Relaxed structures from a DFT study of the reaction Ge (adatom) + In (top layer) → Ge (top layer) + In (adatom) (incorporation of an adatom) on clean InN(10-10)

They can include metastable forms and reference structures, such as a clean host or a free molecule. Learned potentials proposed many of the starting structures, and made any amorphous part.

A slab (GeH16In48N48), relaxed in r2SCAN+rVV10 with the first 48 atoms held:
113
Lattice="14.1508 0 0 0 11.4112 0 0 0 22.5" pbc="T T F"
H 0 5.147 6
H 3.538 5.147 6
H 7.075 5.147 6
H 10.613 5.147 6
H 0 10.852 6
H 3.538 10.852 6
H 7.075 10.852 6
H 10.613 10.852 6
H 0 2.487 6.701
H 3.538 2.487 6.701
H 7.075 2.487 6.701
H 10.613 2.487 6.701
H 0 8.193 6.701
H 3.538 8.193 6.701
H 7.075 8.193 6.701
H 10.613 8.193 6.701
In 0 0 7.658
In 3.538 0 7.658
In 7.075 0 7.658
In 10.613 0 7.658
N 0 2.165 7.658
N 3.538 2.165 7.658
N 7.075 2.165 7.658
N 10.613 2.165 7.658
In 0 5.706 7.658
In 3.538 5.706 7.658
In 7.075 5.706 7.658
In 10.613 5.706 7.658
N 0 7.87 7.658
N 3.538 7.87 7.658
N 7.075 7.87 7.658
N 10.613 7.87 7.658
In 1.769 2.853 8.68
In 5.307 2.853 8.68
In 8.844 2.853 8.68
In 12.382 2.853 8.68
N 1.769 5.018 8.68
N 5.307 5.018 8.68
N 8.844 5.018 8.68
N 12.382 5.018 8.68
In 1.769 8.558 8.68
In 5.307 8.558 8.68
In 8.844 8.558 8.68
In 12.382 8.558 8.68
N 1.769 10.723 8.68
N 5.307 10.723 8.68
N 8.844 10.723 8.68
N 12.382 10.723 8.68
N 1.79 2.137 10.715
N 5.306 2.113 10.678
N 8.824 2.137 10.715
N 12.382 2.138 10.715
In 12.382 5.649 10.747
In 1.76 5.657 10.728
In 5.306 5.672 10.713
In 8.854 5.657 10.728
N 1.771 7.837 10.706
N 5.307 7.848 10.707
N 8.842 7.838 10.706
N 12.382 7.831 10.706
In 1.775 11.367 10.739
In 5.306 11.354 10.736
In 8.838 11.367 10.739
In 12.382 11.364 10.736
In 0.015 2.847 11.701
In 3.584 2.837 11.717
In 7.029 2.837 11.716
In 10.598 2.847 11.701
N 3.541 4.991 11.718
N 7.073 4.99 11.717
In 0 8.546 11.702
In 10.613 8.546 11.702
In 3.536 8.558 11.701
In 7.077 8.559 11.7
N 0.005 5.002 11.783
N 10.608 5.002 11.783
N 0.002 10.701 11.761
N 3.54 10.713 11.786
N 7.073 10.713 11.786
N 10.612 10.701 11.761
N 0.037 2.12 13.794
N 10.576 2.12 13.794
N 3.724 2.187 13.814
N 6.89 2.187 13.813
In 3.543 5.604 13.794
In 7.071 5.604 13.792
N 0.014 7.813 13.795
N 3.545 7.765 13.781
N 7.068 7.765 13.78
N 10.599 7.812 13.795
In 3.575 0.006 13.899
In 7.038 0.006 13.899
In 0.021 5.649 13.909
In 10.592 5.649 13.91
In 0.006 11.37 13.873
In 10.607 11.37 13.873
In 1.85 2.961 14.54
In 8.763 2.96 14.54
In 12.382 2.981 14.54
In 1.793 8.712 14.532
In 5.307 8.691 14.511
In 8.82 8.712 14.532
In 12.382 8.697 14.541
N 5.307 4.722 14.625
N 1.812 4.988 14.829
N 8.8 4.988 14.83
N 12.382 5.003 14.818
N 1.791 10.737 14.794
N 5.307 10.686 14.833
N 8.822 10.737 14.794
N 12.382 10.722 14.804
Ge 5.307 2.787 14.851
In 5.321 4.871 16.894

A slab (GeH16In48N48), relaxed in r2SCAN+rVV10 with the first 48 atoms held:
113
Lattice="14.1508 0 0 0 11.4112 0 0 0 22.5" pbc="T T F"
H 0 5.147 6
H 3.538 5.147 6
H 7.075 5.147 6
H 10.613 5.147 6
H 0 10.852 6
H 3.538 10.852 6
H 7.075 10.852 6
H 10.613 10.852 6
H 0 2.487 6.701
H 3.538 2.487 6.701
H 7.075 2.487 6.701
H 10.613 2.487 6.701
H 0 8.193 6.701
H 3.538 8.193 6.701
H 7.075 8.193 6.701
H 10.613 8.193 6.701
In 0 0 7.658
In 3.538 0 7.658
In 7.075 0 7.658
In 10.613 0 7.658
N 0 2.165 7.658
N 3.538 2.165 7.658
N 7.075 2.165 7.658
N 10.613 2.165 7.658
In 0 5.706 7.658
In 3.538 5.706 7.658
In 7.075 5.706 7.658
In 10.613 5.706 7.658
N 0 7.87 7.658
N 3.538 7.87 7.658
N 7.075 7.87 7.658
N 10.613 7.87 7.658
In 1.769 2.853 8.68
In 5.307 2.853 8.68
In 8.844 2.853 8.68
In 12.382 2.853 8.68
N 1.769 5.018 8.68
N 5.307 5.018 8.68
N 8.844 5.018 8.68
N 12.382 5.018 8.68
In 1.769 8.558 8.68
In 5.307 8.558 8.68
In 8.844 8.558 8.68
In 12.382 8.558 8.68
N 1.769 10.723 8.68
N 5.307 10.723 8.68
N 8.844 10.723 8.68
N 12.382 10.723 8.68
N 1.796 2.142 10.719
N 5.288 2.11 10.674
N 8.84 2.131 10.706
N 12.384 2.142 10.718
In 1.773 5.648 10.748
In 5.275 5.675 10.702
In 8.876 5.67 10.705
N 1.772 7.832 10.707
N 5.303 7.85 10.708
N 8.845 7.845 10.708
N 12.378 7.829 10.709
In 1.781 11.369 10.743
In 5.292 11.352 10.735
In 8.846 11.365 10.736
In 12.385 11.366 10.737
In 12.375 5.647 10.758
N 7.08 4.956 11.614
In 0.021 2.846 11.706
In 3.585 2.846 11.743
In 7.03 2.802 11.686
In 10.602 2.853 11.698
In 0.002 8.546 11.702
In 3.532 8.549 11.718
In 10.615 8.546 11.711
In 7.074 8.58 11.683
N 3.552 5.003 11.783
N 10.59 5.011 11.827
N 14.149 5.002 11.786
N 0.003 10.703 11.761
N 3.539 10.709 11.802
N 7.071 10.726 11.776
N 10.615 10.702 11.767
In 7.052 5.618 13.611
N 0.034 2.122 13.801
N 10.578 2.142 13.798
N 3.735 2.213 13.85
N 6.9 2.188 13.784
N 3.548 7.749 13.797
N 0.009 7.82 13.798
N 7.078 7.768 13.758
N 10.584 7.811 13.813
In 3.583 0.024 13.918
In 7.027 0.015 13.89
In 3.595 5.582 13.907
In 0.012 5.657 13.909
In 0.011 11.371 13.875
In 10.61 11.383 13.872
In 10.552 5.655 13.961
In 8.752 2.936 14.51
In 12.392 2.992 14.547
In 1.799 8.709 14.538
In 5.306 8.682 14.51
In 8.811 8.74 14.528
In 12.378 8.701 14.544
In 1.848 2.966 14.558
N 5.424 4.749 14.701
N 1.795 4.992 14.828
N 12.359 5.015 14.83
N 1.795 10.736 14.793
N 5.314 10.677 14.837
N 12.38 10.728 14.802
N 8.818 10.762 14.791
Ge 5.342 2.836 14.892
N 8.683 4.988 14.899
In 6.919 5.222 16.621
